Relaxed surfaces of ScLuAl2O6 (Pmc21)

Miller indices refer to the conventional cell with roughly a = 7.2 Å, b = 5.0 Å, c = 5.3 Å. A slab's termination, or an adsorbate's site, needn't be the most stable one. Unless it was free, the lattice is the bulk crystal's, which may come from another functional.

A (211) slab (16 Al, 8 Lu, 48 O and 8 Sc atoms), relaxed in r2SCAN with the first 32 atoms held:
80
Lattice="7.2785 0 0 -0.386 10.2768 0 0 0 25.1443" pbc="T T F"
O 4.783 0.657 10.751
Lu 4.321 8.563 11.064
O 4.616 5.178 11.245
Al 6.426 5.757 11.248
Lu 0.547 8.463 11.165
Al 2.98 0.671 11.301
Al 6.603 0.659 11.313
Al 2.77 5.745 11.26
O 0.951 6.307 11.263
Sc 5.023 3.074 11.415
Sc 1.262 2.984 11.505
O 1.17 0.674 11.881
O 3.214 2.338 12.151
O 6.914 4.177 12.245
O 5.934 9.366 12.318
O 3.231 7.241 12.386
O 6.038 1.73 12.758
O 2.488 4.74 12.83
O 6.188 6.732 12.895
O 3.082 9.951 12.881
O 0.951 8.363 13.32
Lu 0.875 5.993 13.634
Lu 4.38 5.892 13.734
O 1.17 2.607 13.814
Al 2.98 3.187 13.817
Al 6.603 3.175 13.83
O 4.783 3.737 13.832
Al 2.77 8.366 13.882
Al 6.426 8.378 13.87
Sc 1.576 0.504 13.984
Sc 5.094 0.414 14.074
O 4.616 8.381 14.45
O 5.665 6.787 7.68
O 2.274 10.006 7.729
O 6.244 1.579 7.805
O 2.902 4.918 7.915
O 1.031 3.09 8.186
Lu 0.961 0.856 8.404
Lu 4.469 0.753 8.584
O 0.833 7.757 8.642
Al 6.174 8.1 8.719
Al 2.535 8.523 8.744
Al 6.555 3.095 8.79
Sc 4.648 5.629 8.786
Sc 1.245 5.709 8.84
O 4.427 8.89 8.769
Al 2.72 3.383 8.86
O 4.609 3.22 9.114
O 6.664 4.833 9.456
O 2.548 1.692 9.69
O 3.062 6.835 9.676
O 6.725 9.788 9.716
O 2.164 4.323 10.284
O 5.974 7.3 10.332
O 6.897 2.241 10.385
O 2.343 9.339 10.384
O 3.405 1.621 14.743
O 6.654 10.013 14.661
O 2.532 6.812 14.801
O -0.145 4.602 14.901
O 6.866 7.288 15.414
O 2.18 9.472 15.395
O 6.305 2.093 15.468
O 2.782 4.285 15.588
O 4.804 5.849 16.181
O 4.931 0.062 16.343
Al 6.83 0.417 16.321
Al 6.704 5.618 16.347
Al 3.144 0.802 16.366
Lu 1.031 3.222 16.424
Lu 4.752 3.383 16.361
Al 2.878 6.018 16.377
O 1.237 1.076 16.458
Sc 4.891 8.265 16.517
Sc 1.105 8.127 16.63
O 1.127 6.015 16.968
O 3.135 7.623 17.246
O 6.548 4.118 17.349
O 6.696 9.137 17.266
O 3.382 2.219 17.386

A (010) slab (12 Al, 6 Lu, 36 O and 6 Sc atoms), relaxed in r2SCAN:
60
Lattice="5.2814 0 0 0 7.2654 0 0 0 29.7105" pbc="T T F"
O 4.373 1.578 7.744
O 4.373 5.687 7.744
O 2.778 3.633 8.182
Lu 5.008 3.633 8.394
Sc 0.11 0 8.466
O 2.219 0 8.535
Al 2.77 1.795 8.632
Al 2.77 5.471 8.632
O 1.077 2.177 9.517
O 1.077 5.088 9.517
O 3.626 2.043 10.227
O 3.626 5.223 10.227
O 5.058 0 10.511
Lu 2.289 3.633 10.923
Al 0.019 1.784 11.047
Al 0.019 5.481 11.047
Sc 3.072 0 11.334
O 0.146 3.633 11.552
O 1.589 1.359 12.083
O 1.589 5.906 12.083
O 4.252 1.355 12.648
O 4.252 5.91 12.648
O 2.789 3.633 13.069
Sc 0.373 0 13.521
Al 2.623 1.805 13.619
Al 2.623 5.46 13.619
Lu 4.935 3.633 13.665
O 2.414 0 14.181
O 1.039 2.196 14.585
O 1.039 5.07 14.585
O 3.68 2.196 15.126
O 3.68 5.07 15.126
O 5.055 0 15.53
Lu 2.294 3.633 16.046
Al 5.263 1.805 16.091
Al 5.263 5.46 16.091
Sc 3.013 0 16.19
O 0.149 3.633 16.641
O 1.611 1.355 17.062
O 1.611 5.91 17.062
O 4.229 1.359 17.628
O 4.229 5.906 17.628
O 2.787 3.633 18.159
Sc 0.431 0 18.377
Al 2.659 1.784 18.663
Al 2.659 5.481 18.663
Lu 4.93 3.633 18.788
O 2.417 0 19.199
O 0.985 2.043 19.484
O 0.985 5.223 19.484
O 3.718 2.177 20.193
O 3.718 5.088 20.193
Al 0.129 1.795 21.079
Al 0.129 5.471 21.079
Sc 2.751 0 21.245
O 4.859 0 21.175
Lu 2.368 3.633 21.316
O 0.137 3.633 21.528
O 1.733 1.578 21.966
O 1.733 5.687 21.966

A (001) slab (8 Al, 4 Lu, 24 O and 4 Sc atoms), relaxed in r2SCAN with the first 16 atoms held:
40
Lattice="5.0083 0 0 0 7.2654 0 0 0 25.2426" pbc="T T F"
Lu 1.154 3.633 10.952
O 4.349 0 11.065
Al 3.768 1.779 11.293
Al 3.768 5.486 11.293
O 3.261 3.633 11.447
Sc 1.34 0 11.662
O 0.275 2.179 12.341
O 0.275 5.087 12.341
O 2.781 1.367 12.901
O 2.781 5.898 12.901
Lu 3.854 3.633 13.593
O 0.66 0 13.706
Al 1.24 1.779 13.934
Al 1.24 5.486 13.934
O 1.748 3.633 14.088
Sc 3.668 0 14.302
O 2.91 1.588 7.832
O 2.91 5.678 7.832
Lu 3.669 3.633 8.315
O 0.7 0 8.379
O 1.559 3.633 8.653
Sc 3.753 0 8.844
Al 1.364 1.671 8.775
Al 1.364 5.594 8.775
O 4.77 2.197 9.665
O 4.77 5.069 9.665
O 2.201 1.408 10.36
O 2.201 5.858 10.36
O 4.731 2.151 14.923
O 4.731 5.115 14.923
O 2.247 1.403 15.571
O 2.247 5.863 15.571
O 4.09 0 16.437
Lu 1.205 3.633 16.383
Al 3.862 1.888 16.471
Al 3.862 5.378 16.471
Sc 1.057 0 16.838
O 3.313 3.633 16.801
O 0.391 1.878 17.459
O 0.391 5.388 17.459

A (210) slab (16 Al, 8 Lu, 48 O and 8 Sc atoms), relaxed in r2SCAN:
80
Lattice="5.2814 0 0 0 12.3741 0 0 0 27.777" pbc="T T F"
O 2.665 8.608 7.599
O 1.452 5.625 8.305
O 3.946 5.265 8.378
Sc 2.822 6.993 8.647
Al 2.578 9.877 8.72
Lu 2.246 1.166 8.885
O 1.088 3.141 8.913
Al 2.555 4.243 8.862
O 3.012 11.577 8.888
O 0.215 0.689 9.026
O 3.581 2.767 9.294
Sc 0.123 5.199 9.684
O 1.057 9.766 9.674
Al 5.172 2.238 9.941
O 3.805 9.343 9.958
Lu 4.923 11.38 10.148
O 1.623 7.394 10.434
Al 0.015 8.35 10.384
O 2.389 4.758 10.61
O 4.277 6.841 10.561
O 1.746 1.505 11.117
O 4.231 1.087 11.345
O 5.074 3.597 11.26
Al 2.604 6.286 11.59
Sc 3.022 3.179 11.668
Lu 2.34 9.446 11.658
O 1.135 11.482 11.889
Al 2.704 0.15 11.968
O 0.181 8.992 12.095
O 3.742 11.055 12.117
O 1.109 5.748 12.616
O 3.739 5.296 12.81
Sc 0.37 1.359 12.869
O 2.839 7.778 12.874
Al 0.04 4.283 13.019
Al 0.025 10.552 13.16
O 1.589 3.154 13.314
Lu 4.968 7.243 13.286
O 2.392 0.673 13.643
O 4.262 2.768 13.632
O 1.621 10.029 14.145
O 5.032 12.124 14.134
Lu 2.328 5.555 14.491
O 4.229 9.643 14.463
Al 2.666 2.246 14.617
Al 2.681 8.515 14.758
O 0.199 5.02 14.903
Sc 3.011 11.438 14.908
O 1.099 7.502 14.967
O 3.75 7.05 15.161
O 1.101 1.742 15.66
O 2.822 3.805 15.682
Al 0.063 0.274 15.809
O 3.776 1.316 15.888
Lu 4.981 3.351 16.119
Sc 0.381 9.618 16.109
Al 5.245 6.512 16.187
O 1.59 11.711 16.432
O 2.434 9.201 16.517
O 4.387 11.293 16.66
O 1.636 5.957 17.216
O 5.03 8.04 17.167
O 4.264 5.403 17.343
Al 2.656 4.448 17.393
Lu 2.282 1.418 17.629
O 1.164 3.455 17.819
Al 2.531 10.56 17.836
O 3.697 3.032 18.103
Sc 2.764 7.598 18.093
O 0.941 10.031 18.483
O 2.856 12.109 18.751
O 0.371 1.22 18.889
Al 5.196 8.554 18.915
O 3.729 9.656 18.864
Lu 4.887 11.632 18.892
Al 5.218 2.92 19.057
Sc 0.181 5.805 19.131
O 1.305 7.533 19.399
O 4.093 7.173 19.472
O 0.024 4.19 20.178
